Relaxed crystal structures

CsRbAu2 (Fm-3m), relaxed in r2SCAN:
{"group": "Fm-3m", "cell": {"a": 8.386}, "sites": [["Au", "8c", 0.25, 0.25, 0.25], ["Cs", "4a", 0, 0, 0], ["Rb", "4b", 0.5, 0.5, 0.5]]}

Cs2AgAu (Fm-3m), relaxed in r2SCAN:
{"group": "Fm-3m", "cell": {"a": 8.695}, "sites": [["Cs", "8c", 0.25, 0.25, 0.25], ["Au", "4a", 0, 0, 0], ["Ag", "4b", 0.5, 0.5, 0.5]]}

CsKAu2 (Fm-3m), relaxed in r2SCAN:
{"group": "Fm-3m", "cell": {"a": 8.254}, "sites": [["Au", "8c", 0.25, 0.25, 0.25], ["Cs", "4a", 0, 0, 0], ["K", "4b", 0.5, 0.5, 0.5]]}
